Relaxed surfaces of Pt8Ge6SnAl (Pm)

Miller indices refer to the conventional cell with roughly a = 11.6 Å, b = 3.7 Å, c = 6.2 Å, beta = 89.8°. A slab's termination, or an adsorbate's site, needn't be the most stable one. Unless it was free, the lattice is the bulk crystal's, which may come from another functional.

A (011) slab (3 Al, 18 Ge, 24 Pt and 3 Sn atoms), relaxed in RPBE with the first 16 atoms held:
48
Lattice="7.3381 0 0 0.0183 11.7461 0 0 0 23.0306" pbc="T T F"
Ge 2.946 4.062 10.417
Al 6.599 4.796 10.407
Sn 2.91 9.944 10.389
Ge 6.629 10.652 10.419
Pt 0.66 8.716 11.249
Pt 0.796 3.027 11.337
Pt 4.464 5.834 11.333
Pt 4.539 0.107 11.384
Pt 1.384 0.177 11.695
Pt 5.089 3.014 11.714
Pt 1.373 5.856 11.683
Pt 5.055 8.751 11.688
Ge 6.584 1.207 12.62
Ge 2.951 1.913 12.641
Ge 6.524 6.865 12.578
Ge 2.896 7.669 12.602
Sn 4.782 9.899 6.805
Ge 1.092 10.646 7.177
Ge 4.783 3.989 7.301
Al 1.104 4.8 7.661
Pt 2.553 8.75 8.085
Pt 6.275 0.008 8.238
Pt 6.251 5.875 8.238
Pt 3.23 0.002 8.29
Pt 2.635 2.912 8.251
Pt 3.276 5.814 8.413
Pt 6.933 8.868 8.389
Pt 6.913 2.99 8.467
Ge 1.101 1.092 9.23
Ge 4.766 7.773 9.157
Ge 4.777 1.793 9.28
Ge 1.087 7.007 9.255
Al 4.733 4.809 13.691
Sn 1.045 9.934 13.72
Ge 1.06 4.093 13.767
Ge 4.754 10.651 13.84
Pt 2.632 0.196 14.608
Pt 6.25 2.98 14.612
Pt 2.606 5.927 14.612
Pt 6.168 8.694 14.623
Pt 6.859 0.141 14.814
Pt 3.238 3.053 14.8
Pt 6.866 5.87 14.807
Pt 3.276 8.768 14.787
Ge 4.731 1.234 15.816
Ge 1.069 1.95 15.809
Ge 4.709 6.859 15.785
Ge 1.057 7.705 15.806

A (011) slab (3 Al, 18 Ge, 24 Pt and 3 Sn atoms), relaxed in RPBE with the first 24 atoms held:
48
Lattice="7.3381 0 0 0.0183 11.7461 0 0 0 23.0306" pbc="T T F"
Sn 4.782 9.899 5.555
Ge 1.092 10.646 5.927
Ge 4.783 3.989 6.051
Al 1.104 4.8 6.411
Pt 2.553 8.75 6.835
Pt 3.23 0.002 7.04
Pt 6.275 0.008 6.988
Pt 2.635 2.912 7.001
Pt 6.251 5.875 6.988
Pt 6.933 8.868 7.139
Pt 6.913 2.99 7.217
Pt 3.276 5.814 7.163
Ge 4.766 7.773 7.907
Ge 1.101 1.092 7.98
Ge 4.777 1.793 8.03
Ge 1.087 7.007 8.005
Sn 2.91 9.944 9.139
Ge 2.946 4.062 9.167
Al 6.599 4.796 9.157
Ge 6.629 10.652 9.169
Pt 0.66 8.716 9.999
Pt 4.539 0.107 10.134
Pt 0.796 3.027 10.087
Pt 4.464 5.834 10.083
Pt 1.321 0.158 10.316
Pt 5.052 3.02 10.298
Pt 1.339 5.811 10.29
Pt 5.057 8.734 10.272
Ge 6.553 6.947 11.249
Ge 2.907 7.578 11.233
Ge 6.586 1.3 11.276
Ge 2.95 1.819 11.279
Al 4.756 4.814 12.407
Sn 1.063 9.919 12.449
Ge 1.073 4.08 12.494
Ge 4.761 10.664 12.57
Pt 2.621 0.194 13.29
Pt 6.251 2.985 13.304
Pt 2.612 5.913 13.295
Pt 6.169 8.689 13.297
Pt 6.873 0.162 13.448
Pt 3.26 3.025 13.425
Pt 3.304 8.731 13.408
Pt 6.892 5.883 13.465
Ge 4.741 1.233 14.503
Ge 1.084 1.949 14.491
Ge 4.728 6.851 14.467
Ge 1.086 7.689 14.502

A (011) slab with O added as an adsorbate (3 Al, 18 Ge, 1 O, 24 Pt and 3 Sn atoms), relaxed in RPBE with the first 24 atoms held:
49
Lattice="7.3381 0 0 0.0183 11.7461 0 0 0 23.0306" pbc="T T F"
Ge 4.731 1.234 5.965
Ge 1.069 1.95 5.971
Ge 4.709 6.859 5.996
Ge 1.057 7.705 5.975
Pt 6.859 0.141 6.966
Pt 3.238 3.053 6.98
Pt 6.866 5.87 6.974
Pt 3.276 8.768 6.994
Pt 2.632 0.196 7.173
Pt 6.25 2.98 7.168
Pt 2.606 5.927 7.169
Pt 6.168 8.694 7.157
Ge 4.754 10.651 7.941
Ge 1.06 4.093 8.013
Al 4.733 4.809 8.09
Sn 1.045 9.934 8.061
Ge 2.951 1.913 9.139
Ge 6.584 1.207 9.161
Ge 6.524 6.865 9.203
Ge 2.896 7.669 9.178
Pt 1.384 0.177 10.086
Pt 5.089 3.014 10.067
Pt 1.373 5.856 10.098
Pt 5.055 8.751 10.093
Pt 4.542 0.122 10.193
Pt 0.819 3.017 10.268
Pt 0.706 8.659 10.423
Pt 4.502 5.871 10.473
Ge 2.942 4.11 11.245
Ge 6.602 10.555 11.209
Al 6.621 4.704 11.296
Sn 2.918 10.03 11.297
Ge 1.106 0.99 12.54
Ge 4.809 1.743 12.479
Ge 1.112 6.922 12.498
Ge 4.791 7.752 12.552
Pt 6.974 2.951 13.228
Pt 2.632 2.851 13.323
Pt 3.349 5.851 13.322
Pt 6.965 8.799 13.3
Pt 6.292 11.652 13.421
Pt 6.316 5.799 13.461
Pt 3.297 11.68 13.464
Pt 2.569 8.742 13.556
Al 1.101 4.668 14.334
Ge 4.774 3.938 14.385
Ge 1.1 10.581 14.548
Sn 4.818 9.807 14.92
O 2.289 5.549 15.219

A (011) slab with O added as an adsorbate (3 Al, 18 Ge, 1 O, 24 Pt and 3 Sn atoms), relaxed in RPBE with the first 24 atoms held:
49
Lattice="7.3381 0 0 0.0183 11.7461 0 0 0 23.0306" pbc="T T F"
Sn 4.782 9.899 5.555
Ge 1.092 10.646 5.927
Ge 4.783 3.989 6.051
Al 1.104 4.8 6.411
Pt 2.553 8.75 6.835
Pt 3.23 0.002 7.04
Pt 6.275 0.008 6.988
Pt 2.635 2.912 7.001
Pt 6.251 5.875 6.988
Pt 6.933 8.868 7.139
Pt 6.913 2.99 7.217
Pt 3.276 5.814 7.163
Ge 4.766 7.773 7.907
Ge 1.101 1.092 7.98
Ge 4.777 1.793 8.03
Ge 1.087 7.007 8.005
Sn 2.91 9.944 9.139
Ge 2.946 4.062 9.167
Al 6.599 4.796 9.157
Ge 6.629 10.652 9.169
Pt 0.66 8.716 9.999
Pt 4.539 0.107 10.134
Pt 0.796 3.027 10.087
Pt 4.464 5.834 10.083
Pt 5.066 8.724 10.228
Pt 1.312 0.128 10.325
Pt 5.053 3.016 10.304
Pt 1.358 5.817 10.276
Ge 6.58 6.913 11.225
Ge 2.888 7.65 11.167
Ge 6.596 1.3 11.286
Ge 2.936 1.8 11.277
Al 4.751 4.72 12.387
Ge 1.055 4.057 12.484
Ge 4.757 10.754 12.549
Sn 0.988 9.844 12.592
Pt 6.039 8.663 13.037
Pt 2.642 5.938 13.127
Pt 2.59 0.151 13.317
Pt 6.253 2.948 13.362
Pt 3.217 2.981 13.439
Pt 6.784 5.793 13.442
Pt 3.251 8.783 13.358
Pt 6.88 0.18 13.474
Ge 4.764 6.925 14.323
Ge 1.086 1.93 14.544
Ge 4.726 1.21 14.554
Ge 2.188 7.177 15.335
O 3.955 6.992 15.971

A (011) slab with O added as an adsorbate (3 Al, 18 Ge, 1 O, 24 Pt and 3 Sn atoms), relaxed in RPBE with the first 24 atoms held:
49
Lattice="7.3381 0 0 0.0183 11.7461 0 0 0 23.0306" pbc="T T F"
Sn 4.782 9.899 5.555
Ge 1.092 10.646 5.927
Ge 4.783 3.989 6.051
Al 1.104 4.8 6.411
Pt 2.553 8.75 6.835
Pt 3.23 0.002 7.04
Pt 6.275 0.008 6.988
Pt 2.635 2.912 7.001
Pt 6.251 5.875 6.988
Pt 6.933 8.868 7.139
Pt 6.913 2.99 7.217
Pt 3.276 5.814 7.163
Ge 4.766 7.773 7.907
Ge 1.101 1.092 7.98
Ge 4.777 1.793 8.03
Ge 1.087 7.007 8.005
Sn 2.91 9.944 9.139
Ge 2.946 4.062 9.167
Al 6.599 4.796 9.157
Ge 6.629 10.652 9.169
Pt 0.66 8.716 9.999
Pt 4.539 0.107 10.134
Pt 0.796 3.027 10.087
Pt 4.464 5.834 10.083
Pt 5.074 8.72 10.249
Pt 1.332 0.161 10.315
Pt 5.053 3.026 10.302
Pt 1.345 5.818 10.296
Ge 6.55 6.929 11.241
Ge 2.913 7.6 11.212
Ge 6.59 1.305 11.274
Ge 2.953 1.829 11.28
Al 4.734 4.813 12.409
Sn 1.052 9.966 12.436
Ge 1.064 4.088 12.488
Ge 4.763 10.716 12.588
Pt 6.16 8.698 13.226
Pt 2.613 0.232 13.303
Pt 6.249 3.008 13.313
Pt 2.606 5.927 13.308
Pt 3.231 3.046 13.436
Pt 3.284 8.774 13.357
Pt 6.88 0.209 13.463
Pt 6.847 5.862 13.488
Ge 4.703 6.9 14.373
Ge 4.735 1.262 14.516
Ge 1.081 1.969 14.537
Ge 1.059 7.625 14.494
O 1.177 8.287 16.038

A (011) slab (3 Al, 18 Ge, 24 Pt and 3 Sn atoms), relaxed in RPBE with the first 24 atoms held:
48
Lattice="7.3381 0 0 0.0183 11.7461 0 0 0 23.0306" pbc="T T F"
Ge 4.731 1.234 5.965
Ge 1.069 1.95 5.971
Ge 4.709 6.859 5.996
Ge 1.057 7.705 5.975
Pt 6.859 0.141 6.966
Pt 3.238 3.053 6.98
Pt 6.866 5.87 6.974
Pt 3.276 8.768 6.994
Pt 2.632 0.196 7.173
Pt 6.25 2.98 7.168
Pt 2.606 5.927 7.169
Pt 6.168 8.694 7.157
Ge 4.754 10.651 7.941
Ge 1.06 4.093 8.013
Al 4.733 4.809 8.09
Sn 1.045 9.934 8.061
Ge 2.951 1.913 9.139
Ge 6.584 1.207 9.161
Ge 6.524 6.865 9.203
Ge 2.896 7.669 9.178
Pt 1.384 0.177 10.086
Pt 5.089 3.014 10.067
Pt 1.373 5.856 10.098
Pt 5.055 8.751 10.093
Pt 4.533 0.12 10.19
Pt 0.812 3.021 10.29
Pt 4.477 5.871 10.37
Pt 0.705 8.672 10.421
Ge 2.948 4.102 11.225
Ge 6.587 10.563 11.217
Al 6.597 4.731 11.278
Sn 2.917 10.036 11.31
Ge 1.084 1.041 12.536
Ge 4.764 1.772 12.462
Ge 1.08 7.007 12.498
Ge 4.738 7.786 12.608
Pt 6.916 2.968 13.222
Pt 3.266 5.806 13.299
Pt 6.921 8.852 13.319
Pt 2.613 2.913 13.385
Pt 6.23 5.854 13.442
Pt 6.263 11.702 13.417
Pt 3.252 11.738 13.463
Pt 2.536 8.779 13.599
Al 1.087 4.781 14.018
Ge 4.765 3.974 14.397
Ge 1.055 10.629 14.552
Sn 4.775 9.89 14.936

A (011) slab with CO added as an adsorbate (3 Al, 1 C, 18 Ge, 1 O, 24 Pt and 3 Sn atoms), relaxed in RPBE with the first 24 atoms held:
50
Lattice="7.3381 0 0 0.0183 11.7461 0 0 0 23.0306" pbc="T T F"
Sn 4.782 9.899 5.555
Ge 1.092 10.646 5.927
Ge 4.783 3.989 6.051
Al 1.104 4.8 6.411
Pt 2.553 8.75 6.835
Pt 3.23 0.002 7.04
Pt 6.275 0.008 6.988
Pt 2.635 2.912 7.001
Pt 6.251 5.875 6.988
Pt 6.933 8.868 7.139
Pt 6.913 2.99 7.217
Pt 3.276 5.814 7.163
Ge 4.766 7.773 7.907
Ge 1.101 1.092 7.98
Ge 4.777 1.793 8.03
Ge 1.087 7.007 8.005
Sn 2.91 9.944 9.139
Ge 2.946 4.062 9.167
Al 6.599 4.796 9.157
Ge 6.629 10.652 9.169
Pt 0.66 8.716 9.999
Pt 4.539 0.107 10.134
Pt 0.796 3.027 10.087
Pt 4.464 5.834 10.083
Pt 1.315 0.161 10.327
Pt 5.076 2.997 10.323
Pt 1.34 5.826 10.278
Pt 5.058 8.742 10.261
Ge 6.551 6.95 11.239
Ge 2.911 7.595 11.23
Ge 2.954 1.837 11.251
Ge 6.594 1.262 11.413
Ge 1.052 4.135 12.423
Al 4.773 4.842 12.39
Sn 1.065 9.989 12.436
Ge 4.78 10.705 12.554
Pt 6.149 8.7 13.193
Pt 2.688 0.263 13.264
Pt 6.243 3.008 13.334
Pt 2.615 5.943 13.278
Pt 3.228 3.103 13.382
Pt 3.295 8.774 13.402
Pt 6.893 5.896 13.477
Pt 6.963 0.212 13.783
Ge 4.726 6.879 14.434
Ge 1.093 7.713 14.465
Ge 4.639 1.374 14.56
Ge 1.081 2.275 14.584
C 7.185 11.216 15.541
O 7.283 10.807 16.616

A (011) slab with CO added as an adsorbate (3 Al, 1 C, 18 Ge, 1 O, 24 Pt and 3 Sn atoms), relaxed in RPBE with the first 24 atoms held:
50
Lattice="7.3381 0 0 0.0183 11.7461 0 0 0 23.0306" pbc="T T F"
Ge 4.731 1.234 5.965
Ge 1.069 1.95 5.971
Ge 4.709 6.859 5.996
Ge 1.057 7.705 5.975
Pt 6.859 0.141 6.966
Pt 3.238 3.053 6.98
Pt 6.866 5.87 6.974
Pt 3.276 8.768 6.994
Pt 2.632 0.196 7.173
Pt 6.25 2.98 7.168
Pt 2.606 5.927 7.169
Pt 6.168 8.694 7.157
Ge 4.754 10.651 7.941
Ge 1.06 4.093 8.013
Al 4.733 4.809 8.09
Sn 1.045 9.934 8.061
Ge 2.951 1.913 9.139
Ge 6.584 1.207 9.161
Ge 6.524 6.865 9.203
Ge 2.896 7.669 9.178
Pt 1.384 0.177 10.086
Pt 5.089 3.014 10.067
Pt 1.373 5.856 10.098
Pt 5.055 8.751 10.093
Pt 4.534 0.12 10.19
Pt 0.813 3.011 10.285
Pt 4.49 5.865 10.387
Pt 0.707 8.673 10.429
Ge 2.94 4.101 11.234
Ge 6.59 10.565 11.216
Al 6.606 4.717 11.284
Sn 2.917 10.039 11.312
Ge 1.096 1.073 12.53
Ge 4.777 1.802 12.465
Ge 1.083 6.969 12.514
Ge 4.747 7.796 12.587
Pt 6.926 2.986 13.263
Pt 3.272 5.815 13.284
Pt 6.938 8.849 13.322
Pt 3.248 0.012 13.447
Pt 2.62 2.938 13.414
Pt 6.23 5.866 13.429
Pt 6.278 11.717 13.406
Pt 2.536 8.772 13.595
Al 1.097 4.787 14.162
Ge 4.773 4 14.394
Ge 1.071 10.638 14.537
Sn 4.781 9.9 14.914
C 1.122 5.213 16.178
O 1.144 5.455 17.299
